Relaxed structures from a DFT study of SiMe3Cl adsorbed on bare α-Al2O3(0001)

They can include metastable forms and reference structures, such as a clean host or a free molecule. Learned potentials proposed many of the starting structures, and made any amorphous part.

A slab (Al56C3ClH9O84Si), relaxed in r2SCAN+rVV10 with the first 35 atoms held:
154
Lattice="12.5758 0 0 -6.2879 10.891 0 0 0 28" pbc="T T F"
Al 0.001 0 5
Al 8.085 1.556 5
Al 3.594 3.112 5
Al -0.897 4.668 5
Al 7.187 6.224 5
Al 2.696 7.78 5
Al -1.796 9.335 5
O 11.002 0.59 5.137
O 1.299 1.069 5.137
O 3.871 1.453 5.137
O 6.511 2.146 5.137
O 9.383 2.625 5.137
O -0.621 3.009 5.137
O 2.019 3.702 5.137
O 4.892 4.181 5.137
O 7.464 4.565 5.137
O -2.472 5.258 5.137
O 0.401 5.737 5.137
O 2.972 6.121 5.137
O 5.612 6.814 5.137
O -4.091 7.293 5.137
O -1.519 7.677 5.137
O 1.121 8.369 5.137
O 3.994 8.848 5.137
O 6.565 9.233 5.137
O -3.37 9.925 5.137
O -0.498 10.404 5.137
O 2.074 10.789 5.137
Al 5.391 1.038 6.002
Al 0.899 2.594 6.002
Al 8.984 4.149 6.002
Al 4.492 5.705 6.002
Al 0.001 7.261 6.002
Al -4.49 8.817 6.002
Al 3.594 10.373 6.002
Al 2.695 0.519 6.283
Al 10.78 2.073 6.284
Al 6.289 3.631 6.283
Al 1.798 5.187 6.284
Al -2.694 6.742 6.284
Al 5.39 8.3 6.285
Al 0.901 9.854 6.284
O 4.276 0.062 7.284
O 6.787 0.563 7.277
O 9.595 0.935 7.278
O -0.21 1.622 7.277
O 2.304 2.118 7.284
O 5.101 2.49 7.283
O 7.868 3.171 7.284
O 10.385 3.673 7.283
O 0.612 4.048 7.284
O 3.378 4.729 7.281
O 5.895 5.227 7.283
O 8.695 5.6 7.283
O -1.113 6.285 7.284
O 1.403 6.786 7.283
O 4.206 7.152 7.278
O 6.973 7.84 7.282
O -3.089 8.339 7.282
O -0.289 8.715 7.285
O 2.478 9.397 7.279
O 4.996 9.895 7.278
O -4.778 10.27 7.281
Al -0.003 0.004 8.174
Al 8.086 1.548 8.172
Al 3.594 3.116 8.179
Al -0.897 4.667 8.179
Al 7.187 6.223 8.178
Al 2.702 7.782 8.177
Al -1.799 9.336 8.178
Al 5.39 1.038 8.571
Al 0.899 2.593 8.582
Al 8.983 4.144 8.579
Al 4.492 5.708 8.582
Al 0.004 7.263 8.578
Al -4.495 8.818 8.581
Al 3.596 10.372 8.607
O 8.358 0.113 9.455
O 11.191 0.487 9.456
O 1.117 0.98 9.481
O 3.89 1.655 9.49
O 6.672 2.026 9.489
O 9.198 2.531 9.481
O -0.607 3.215 9.483
O 2.193 3.588 9.481
O 4.707 4.09 9.479
O 7.479 4.768 9.483
O -2.303 5.14 9.483
O 0.215 5.65 9.485
O 2.987 6.325 9.482
O 5.784 6.698 9.482
O 8.3 7.2 9.48
O -1.503 7.883 9.484
O 1.292 8.257 9.482
O 3.807 8.738 9.458
O 6.578 9.439 9.476
O -3.199 9.809 9.478
O -0.682 10.322 9.49
Al 2.685 0.516 10.479
Al 10.776 2.051 10.482
Al 6.29 3.63 10.478
Al 1.802 5.194 10.479
Al -2.697 6.741 10.478
Al 5.377 8.314 10.477
Al 0.924 9.858 10.472
Al 8.104 1.536 10.751
Al 3.591 3.117 10.763
Al -0.899 4.659 10.761
Al 7.182 6.23 10.759
Al 2.706 7.803 10.762
Al -1.795 9.334 10.76
Al 6.268 10.887 10.754
O 6.969 0.447 11.634
Al 5.385 1.04 11.642
O 9.609 1.108 11.612
O -0.402 1.52 11.63
O 2.474 2.004 11.624
O 5.113 2.705 11.624
O 7.69 3.067 11.619
O -2.018 3.549 11.626
O 0.624 4.254 11.624
O 3.194 4.639 11.627
O 6.069 5.115 11.625
O 8.703 5.809 11.622
O -1.301 6.187 11.622
O 1.585 6.681 11.623
O 4.216 7.37 11.631
O 6.782 7.752 11.624
O -2.917 8.227 11.624
O -0.269 8.921 11.619
O 2.316 9.33 11.613
O 5.145 9.789 11.598
O -4.778 10.477 11.621
O -2.203 10.855 11.623
Al 0.896 2.592 11.736
Al 8.983 4.148 11.714
Al 4.493 5.71 11.736
Al 0.002 7.256 11.705
Al -4.494 8.819 11.739
Al 3.605 10.369 12.053
H 0.593 9.724 13.631
H 7.841 1.855 13.708
Cl 3.807 10.301 14.404
C 0.675 9.703 14.72
C 7.948 1.768 14.791
H 0.934 8.688 15.031
H 8.777 2.404 15.11
H -0.305 9.948 15.141
Si 8.222 0.02 15.312
H 7.032 2.151 15.252
C 2.328 10.745 17.119
H 9.435 0.512 17.413
H 2.598 9.72 17.377
H 7.737 0.128 17.709

A slab (Al56C3ClH9O84Si), relaxed in r2SCAN+rVV10 with the first 35 atoms held:
154
Lattice="12.5758 0 0 -6.2879 10.891 0 0 0 28" pbc="T T F"
Al 0.001 0 5
Al 8.085 1.556 5
Al 3.594 3.112 5
Al -0.897 4.668 5
Al 7.187 6.224 5
Al 2.696 7.78 5
Al -1.796 9.335 5
O 11.002 0.59 5.137
O 1.299 1.069 5.137
O 3.871 1.453 5.137
O 6.511 2.146 5.137
O 9.383 2.625 5.137
O -0.621 3.009 5.137
O 2.019 3.702 5.137
O 4.892 4.181 5.137
O 7.464 4.565 5.137
O -2.472 5.258 5.137
O 0.401 5.737 5.137
O 2.972 6.121 5.137
O 5.612 6.814 5.137
O -4.091 7.293 5.137
O -1.519 7.677 5.137
O 1.121 8.369 5.137
O 3.994 8.848 5.137
O 6.565 9.233 5.137
O -3.37 9.925 5.137
O -0.498 10.404 5.137
O 2.074 10.789 5.137
Al 5.391 1.038 6.002
Al 0.899 2.594 6.002
Al 8.984 4.149 6.002
Al 4.492 5.705 6.002
Al 0.001 7.261 6.002
Al -4.49 8.817 6.002
Al 3.594 10.373 6.002
Al 2.696 0.52 6.284
Al 10.779 2.073 6.284
Al 6.289 3.63 6.284
Al 1.798 5.187 6.284
Al -2.693 6.742 6.284
Al 5.389 8.3 6.284
Al 0.901 9.854 6.284
O 4.273 0.06 7.286
O 6.786 0.563 7.277
O 9.595 0.935 7.279
O -0.211 1.622 7.277
O 2.301 2.117 7.282
O 5.1 2.49 7.282
O 7.87 3.174 7.282
O 10.386 3.675 7.282
O 0.612 4.047 7.283
O 3.378 4.727 7.283
O 5.894 5.226 7.282
O 8.695 5.604 7.285
O -1.112 6.286 7.282
O 1.404 6.784 7.282
O 4.206 7.151 7.277
O 6.973 7.84 7.285
O -3.09 8.341 7.284
O -0.287 8.713 7.281
O 2.48 9.397 7.278
O 4.999 9.894 7.28
O -4.78 10.269 7.284
Al -0.005 0.007 8.175
Al 8.085 1.551 8.175
Al 3.593 3.111 8.178
Al -0.896 4.669 8.178
Al 7.184 6.221 8.179
Al 2.702 7.782 8.175
Al -1.793 9.333 8.18
Al 5.391 1.037 8.582
Al 0.898 2.594 8.58
Al 8.985 4.146 8.582
Al 4.491 5.704 8.579
Al 0.006 7.262 8.581
Al -4.494 8.818 8.569
Al 3.592 10.373 8.607
O 8.356 0.114 9.453
O 11.192 0.481 9.46
O 1.114 0.982 9.482
O 3.882 1.659 9.48
O 6.678 2.033 9.48
O 9.2 2.533 9.478
O -0.606 3.212 9.486
O 2.189 3.586 9.482
O 4.707 4.09 9.484
O 7.478 4.773 9.48
O -2.299 5.143 9.481
O 0.216 5.645 9.479
O 2.989 6.322 9.484
O 5.782 6.696 9.482
O 8.3 7.212 9.492
O -1.502 7.883 9.478
O 1.296 8.256 9.477
O 3.812 8.738 9.456
O 6.582 9.433 9.49
O -3.21 9.805 9.492
O -0.685 10.312 9.482
Al 2.69 0.522 10.479
Al 10.771 2.055 10.481
Al 6.293 3.623 10.478
Al 1.798 5.192 10.477
Al -2.686 6.739 10.48
Al 5.371 8.311 10.475
Al 0.923 9.86 10.478
Al 8.099 1.539 10.755
Al 3.593 3.109 10.761
Al -0.898 4.662 10.76
Al 7.183 6.221 10.762
Al 2.702 7.802 10.756
Al -1.781 9.336 10.762
Al 6.261 10.889 10.757
O 6.97 0.446 11.629
O 9.613 1.112 11.599
O -0.402 1.52 11.636
O 2.474 2.002 11.627
O 5.113 2.695 11.625
O 7.688 3.07 11.62
O -2.017 3.553 11.625
O 0.623 4.257 11.624
O 3.189 4.631 11.625
O 6.068 5.112 11.627
O 8.707 5.806 11.623
O -1.292 6.189 11.624
O 1.586 6.679 11.622
O 4.216 7.365 11.627
O 6.78 7.752 11.62
O -2.903 8.223 11.62
Al -4.483 8.816 11.62
O -0.263 8.922 11.625
O 2.32 9.327 11.599
O 5.141 9.79 11.627
O -4.781 10.479 11.619
O -2.197 10.859 11.623
Al 5.394 1.036 11.738
Al 0.897 2.595 11.715
Al 8.983 4.144 11.739
Al 4.488 5.701 11.706
Al 0.007 7.261 11.742
Al 3.589 10.377 12.056
H 5.602 7.906 13.604
H -5.803 10.829 13.738
Cl 3.45 10.434 14.416
C 5.447 7.921 14.685
C -5.959 10.811 14.819
H 4.559 7.331 14.926
H 0.102 0.934 15.155
H 6.311 7.45 15.163
Si 5.268 9.647 15.301
H -5.021 10.504 15.29
C 4.851 9.733 17.108
H 3.981 9.119 17.345
H 4.65 10.756 17.429
H 5.695 9.358 17.693

A slab (Al56C3ClH9O84Si), relaxed in r2SCAN+rVV10 with the first 35 atoms held:
154
Lattice="12.5758 0 0 -6.2879 10.891 0 0 0 28" pbc="T T F"
Al 0.001 0 5
Al 8.085 1.556 5
Al 3.594 3.112 5
Al -0.897 4.668 5
Al 7.187 6.224 5
Al 2.696 7.78 5
Al -1.796 9.335 5
O 11.002 0.59 5.137
O 1.299 1.069 5.137
O 3.871 1.453 5.137
O 6.511 2.146 5.137
O 9.383 2.625 5.137
O -0.621 3.009 5.137
O 2.019 3.702 5.137
O 4.892 4.181 5.137
O 7.464 4.565 5.137
O -2.472 5.258 5.137
O 0.401 5.737 5.137
O 2.972 6.121 5.137
O 5.612 6.814 5.137
O -4.091 7.293 5.137
O -1.519 7.677 5.137
O 1.121 8.369 5.137
O 3.994 8.848 5.137
O 6.565 9.233 5.137
O -3.37 9.925 5.137
O -0.498 10.404 5.137
O 2.074 10.789 5.137
Al 5.391 1.038 6.002
Al 0.899 2.594 6.002
Al 8.984 4.149 6.002
Al 4.492 5.705 6.002
Al 0.001 7.261 6.002
Al -4.49 8.817 6.002
Al 3.594 10.373 6.002
Al 2.696 0.519 6.284
Al 10.78 2.076 6.284
Al 6.29 3.631 6.284
Al 1.797 5.187 6.284
Al -2.694 6.742 6.283
Al 5.391 8.298 6.283
Al 0.899 9.854 6.284
O 4.278 0.064 7.282
O 6.793 0.562 7.283
O 9.595 0.93 7.279
O -0.214 1.617 7.284
O 2.301 2.116 7.283
O 5.102 2.492 7.284
O 7.869 3.173 7.28
O 10.386 3.671 7.28
O 0.611 4.046 7.283
O 3.378 4.729 7.284
O 5.89 5.23 7.278
O 8.697 5.601 7.277
O -1.109 6.288 7.278
O 1.404 6.785 7.283
O 4.203 7.157 7.283
O 6.97 7.841 7.281
O -3.088 8.341 7.281
O -0.286 8.715 7.282
O 2.48 9.397 7.282
O 4.995 9.896 7.282
O -4.778 10.269 7.282
Al 8.09 1.558 8.176
Al 3.592 3.112 8.18
Al -0.901 4.67 8.175
Al 7.189 6.22 8.169
Al 2.696 7.781 8.178
Al -1.796 9.337 8.175
Al -6.288 10.889 8.178
Al 5.394 1.04 8.581
Al 0.896 2.593 8.583
Al 8.984 4.148 8.6
Al 4.492 5.705 8.577
Al 0.002 7.261 8.58
Al -4.491 8.817 8.586
Al 3.594 10.374 8.582
O 8.376 0.102 9.482
O 11.173 0.476 9.484
O 1.115 0.976 9.484
O 3.886 1.661 9.483
O 6.684 2.034 9.481
O 9.199 2.519 9.465
O -0.61 3.215 9.481
O 2.191 3.586 9.481
O 4.709 4.095 9.489
O 7.462 4.777 9.46
O -2.285 5.151 9.461
O 0.217 5.649 9.485
O 2.988 6.325 9.484
O 5.778 6.697 9.484
O 8.3 7.196 9.466
O -1.505 7.881 9.48
O 1.294 8.255 9.481
O 3.809 8.757 9.48
O 6.575 9.441 9.476
O -3.194 9.813 9.475
O -0.681 10.314 9.48
Al 2.695 0.514 10.478
Al 10.771 2.083 10.478
Al 6.306 3.634 10.477
Al 1.793 5.185 10.479
Al -2.7 6.731 10.463
Al 5.394 8.3 10.473
Al 0.901 9.858 10.478
Al 7.198 6.217 10.742
Al 0.001 0 10.76
Al 8.092 1.569 10.757
Al 3.597 3.11 10.762
Al -0.912 4.666 10.756
Al 2.696 7.781 10.761
Al -1.797 9.333 10.753
O 6.971 0.454 11.622
O 9.605 1.145 11.631
O -0.402 1.525 11.625
O 2.474 2.001 11.625
O 5.121 2.7 11.627
O 7.702 3.095 11.615
O -2.035 3.565 11.618
O 0.614 4.253 11.623
O 3.191 4.633 11.624
O 6.081 5.119 11.64
O 8.713 5.795 11.594
O -1.305 6.189 11.638
O 1.577 6.671 11.624
O 4.219 7.366 11.623
O 6.793 7.743 11.613
O -2.917 8.223 11.613
O -0.277 8.92 11.622
O 2.296 9.304 11.625
O 5.172 9.781 11.627
O -4.767 10.468 11.629
O -2.195 10.856 11.624
Al 5.393 1.037 11.734
Al 0.898 2.594 11.744
Al 4.495 5.703 11.697
Al 0 7.259 11.734
Al 3.595 10.375 11.737
Al -4.489 8.812 11.806
Al 8.985 4.154 11.965
H 7.949 4.436 13.775
H 9.769 4.852 13.797
H 7.412 7.431 13.991
H -3.393 7.676 13.956
C 8.879 4.53 14.357
C -4.26 7.524 14.606
H 9.09 3.582 14.851
H -4.366 8.377 15.279
Si 8.544 5.945 15.553
H 6.197 5.409 16.033
C 7.097 5.54 16.639
Cl -2.338 6.117 16.731
H 7.267 4.621 17.201
H 6.91 6.344 17.352

A slab (Al56C3ClH9O84Si), relaxed in r2SCAN+rVV10 with the first 35 atoms held:
154
Lattice="12.5758 0 0 -6.2879 10.891 0 0 0 28" pbc="T T F"
Al 0.001 0 5
Al 8.085 1.556 5
Al 3.594 3.112 5
Al -0.897 4.668 5
Al 7.187 6.224 5
Al 2.696 7.78 5
Al -1.796 9.335 5
O 11.002 0.59 5.137
O 1.299 1.069 5.137
O 3.871 1.453 5.137
O 6.511 2.146 5.137
O 9.383 2.625 5.137
O -0.621 3.009 5.137
O 2.019 3.702 5.137
O 4.892 4.181 5.137
O 7.464 4.565 5.137
O -2.472 5.258 5.137
O 0.401 5.737 5.137
O 2.972 6.121 5.137
O 5.612 6.814 5.137
O -4.091 7.293 5.137
O -1.519 7.677 5.137
O 1.121 8.369 5.137
O 3.994 8.848 5.137
O 6.565 9.233 5.137
O -3.37 9.925 5.137
O -0.498 10.404 5.137
O 2.074 10.789 5.137
Al 5.391 1.038 6.002
Al 0.899 2.594 6.002
Al 8.984 4.149 6.002
Al 4.492 5.705 6.002
Al 0.001 7.261 6.002
Al -4.49 8.817 6.002
Al 3.594 10.373 6.002
Al 2.695 0.522 6.282
Al 10.781 2.076 6.285
Al 6.289 3.63 6.287
Al 1.796 5.187 6.286
Al -2.693 6.739 6.279
Al 5.389 8.298 6.281
Al 0.902 9.856 6.283
O 4.273 0.066 7.289
O 6.791 0.563 7.279
O 9.596 0.937 7.282
O -0.211 1.618 7.281
O 2.302 2.122 7.284
O 5.094 2.486 7.296
O 7.868 3.177 7.278
O 10.381 3.677 7.271
O 0.621 4.049 7.286
O 3.372 4.733 7.289
O 5.888 5.227 7.283
O 8.692 5.602 7.28
O -1.11 6.287 7.278
O 1.408 6.79 7.283
O 4.205 7.159 7.284
O 6.97 7.834 7.281
O -3.087 8.329 7.269
O -0.281 8.71 7.274
O 2.483 9.402 7.282
O 4.998 9.896 7.279
O -4.777 10.262 7.274
Al 0.004 -0.001 8.166
Al 8.083 1.563 8.176
Al 3.584 3.12 8.182
Al -0.899 4.668 8.17
Al 7.183 6.211 8.179
Al 2.699 7.787 8.18
Al -1.784 9.322 8.155
Al 5.393 1.04 8.601
Al 0.891 2.605 8.619
Al 8.987 4.153 8.585
Al 4.486 5.71 8.586
Al 0.012 7.258 8.585
Al -4.502 8.787 8.559
Al 3.6 10.387 8.584
O -0.633 3.239 9.438
O -3.187 9.768 9.423
O 8.377 0.115 9.475
O 11.195 0.489 9.469
O 1.152 0.971 9.457
O 3.825 1.669 9.508
O 6.686 2.043 9.466
O 9.199 2.541 9.48
O 2.2 3.557 9.536
O 4.697 4.089 9.477
O 7.471 4.773 9.479
O -2.301 5.156 9.473
O 0.226 5.65 9.471
O 2.985 6.336 9.488
O 5.782 6.704 9.487
O 8.3 7.195 9.478
O -1.495 7.882 9.478
O 1.298 8.268 9.484
O 3.817 8.771 9.48
O 6.595 9.445 9.475
O -0.681 10.298 9.458
Al 2.712 0.415 10.304
Al 10.812 2.096 10.471
Al 6.277 3.625 10.468
Al 1.786 5.183 10.499
Al -2.688 6.742 10.473
Al 5.401 8.326 10.473
Al 0.904 9.876 10.475
Al -0.879 4.668 10.743
Al -1.772 9.339 10.739
Al 0.028 0.063 10.754
Al 8.088 1.565 10.756
Al 3.564 3.134 10.785
Al 7.191 6.226 10.762
Al 2.696 7.797 10.762
O 4.073 0.018 11.521
O 6.948 0.464 11.604
O 9.621 1.155 11.614
O -0.33 1.589 11.565
O 5.089 2.684 11.588
O 7.679 3.086 11.632
O -2.006 3.571 11.617
O 0.634 4.245 11.582
O 3.206 4.67 11.627
O 6.066 5.117 11.626
O 8.711 5.811 11.624
O -1.293 6.2 11.612
O 1.579 6.69 11.633
O 4.224 7.402 11.627
O 6.796 7.763 11.621
O -2.913 8.253 11.61
O -0.276 8.938 11.643
O 2.308 9.33 11.622
O 5.205 9.822 11.621
O -4.715 10.518 11.569
Al 4.502 5.742 11.737
Al -4.49 8.843 11.732
Al 8.99 4.15 11.761
Al 0.001 7.27 11.767
Al 3.619 10.39 11.762
Al 5.387 1.038 11.945
O 2.488 2.169 12.196
Al 0.689 2.722 12.368
Si 3.18 1.829 13.716
H 5.249 0.091 13.854
H 5.862 1.804 13.914
C 4.989 1.145 14.049
H 1.219 0.34 14.181
H 2.635 4.182 14.346
H -3.516 10.383 14.309
Cl 0.151 2.906 14.441
H 4.378 3.853 14.378
C 2.247 0.428 14.52
C 3.39 3.448 14.616
H 4.872 1.141 15.136
H 2.23 0.569 15.604
H 3.342 3.294 15.698

A slab (Al56C3ClH9O84Si), relaxed in r2SCAN+rVV10 with the first 35 atoms held:
154
Lattice="12.5758 0 0 -6.2879 10.891 0 0 0 28" pbc="T T F"
Al 0.001 0 5
Al 8.085 1.556 5
Al 3.594 3.112 5
Al -0.897 4.668 5
Al 7.187 6.224 5
Al 2.696 7.78 5
Al -1.796 9.335 5
O 11.002 0.59 5.137
O 1.299 1.069 5.137
O 3.871 1.453 5.137
O 6.511 2.146 5.137
O 9.383 2.625 5.137
O -0.621 3.009 5.137
O 2.019 3.702 5.137
O 4.892 4.181 5.137
O 7.464 4.565 5.137
O -2.472 5.258 5.137
O 0.401 5.737 5.137
O 2.972 6.121 5.137
O 5.612 6.814 5.137
O -4.091 7.293 5.137
O -1.519 7.677 5.137
O 1.121 8.369 5.137
O 3.994 8.848 5.137
O 6.565 9.233 5.137
O -3.37 9.925 5.137
O -0.498 10.404 5.137
O 2.074 10.789 5.137
Al 5.391 1.038 6.002
Al 0.899 2.594 6.002
Al 8.984 4.149 6.002
Al 4.492 5.705 6.002
Al 0.001 7.261 6.002
Al -4.49 8.817 6.002
Al 3.594 10.373 6.002
Al 2.697 0.51 6.281
Al 10.772 2.076 6.286
Al 6.296 3.632 6.285
Al 1.799 5.195 6.283
Al -2.696 6.745 6.285
Al 5.39 8.294 6.282
Al 0.899 9.856 6.287
O 4.278 0.076 7.276
O 6.795 0.565 7.281
O 9.595 0.936 7.281
O -0.2 1.609 7.294
O 2.305 2.13 7.289
O 5.111 2.486 7.281
O 7.879 3.174 7.278
O 10.409 3.667 7.298
O 0.613 4.044 7.293
O 3.359 4.715 7.302
O 5.887 5.227 7.281
O 8.701 5.592 7.274
O -1.111 6.289 7.276
O 1.403 6.786 7.28
O 4.196 7.151 7.28
O 6.966 7.847 7.278
O -3.091 8.344 7.263
O -0.285 8.714 7.273
O 2.476 9.401 7.285
O 4.977 9.887 7.266
O -4.792 10.298 7.291
Al 8.086 1.563 8.182
Al 3.632 3.097 8.166
Al -0.897 4.702 8.199
Al 7.192 6.221 8.179
Al 2.692 7.785 8.183
Al -1.794 9.335 8.161
Al 6.236 10.853 8.172
Al 0.902 2.596 8.488
Al 5.401 1.029 8.609
Al 8.991 4.151 8.598
Al 4.487 5.722 8.595
Al 0.002 7.276 8.593
Al -4.496 8.807 8.612
Al 3.578 10.376 8.599
O 8.302 7.172 9.432
O -3.175 9.819 9.403
O 8.361 0.115 9.486
O 11.182 0.479 9.46
O 3.853 1.681 9.496
O 6.687 2.047 9.476
O 9.205 2.529 9.486
O -0.533 3.179 9.537
O 4.692 4.077 9.46
O 7.474 4.769 9.474
O -2.276 5.138 9.484
O 0.216 5.657 9.475
O 2.968 6.337 9.481
O 5.78 6.711 9.476
O -1.507 7.887 9.465
O 1.295 8.27 9.484
O 3.813 8.762 9.482
O 6.573 9.498 9.451
O -0.675 10.3 9.457
O 1.175 1.122 9.613
O 2.113 3.524 9.613
Al 2.727 0.407 10.415
Al 10.764 2.052 10.516
Al 6.308 3.644 10.477
Al 1.779 5.239 10.529
Al -2.717 6.785 10.489
Al 5.426 8.322 10.497
Al 0.881 9.871 10.483
Al -1.812 9.324 10.743
Al 8.069 1.56 10.768
Al 3.642 3.149 10.752
Al -0.909 4.707 10.81
Al 7.201 6.278 10.764
Al 2.701 7.808 10.762
Al -6.262 10.874 10.819
Al 0.868 2.623 11.062
O 4.104 0.003 11.542
O 6.939 0.467 11.639
O 9.587 1.137 11.641
O -0.382 1.545 11.58
O 5.116 2.696 11.631
O 7.682 3.087 11.636
O -2.034 3.569 11.621
O 0.629 4.255 11.602
O 3.233 4.686 11.576
O 6.077 5.134 11.613
O 8.709 5.817 11.617
O -1.304 6.23 11.643
O 4.218 7.399 11.634
O 6.832 7.812 11.571
O -2.966 8.263 11.556
O -0.293 8.946 11.633
O 2.286 9.325 11.63
O 5.165 9.797 11.646
O -4.712 10.445 11.581
O 1.569 6.712 11.651
O 2.457 2.127 11.849
Al 8.974 4.164 11.795
Al 4.521 5.753 11.802
Al -0.01 7.295 11.823
Al 3.592 10.376 11.82
Al 5.378 1.042 11.951
Al -4.475 8.82 12.239
Si 2.596 2.084 13.567
H 0.758 0.456 13.928
H 5.071 1.458 13.947
H 2.225 4.517 13.888
H -2.289 10.865 13.96
H 0.204 2.128 14.092
H 3.944 4.107 14.108
C 4.062 1.042 14.164
C 1.028 1.441 14.299
C 2.917 3.774 14.281
Cl -4.407 8.808 14.384
H 4.05 1.154 15.255
H 1.161 1.375 15.383
H 2.776 3.696 15.363
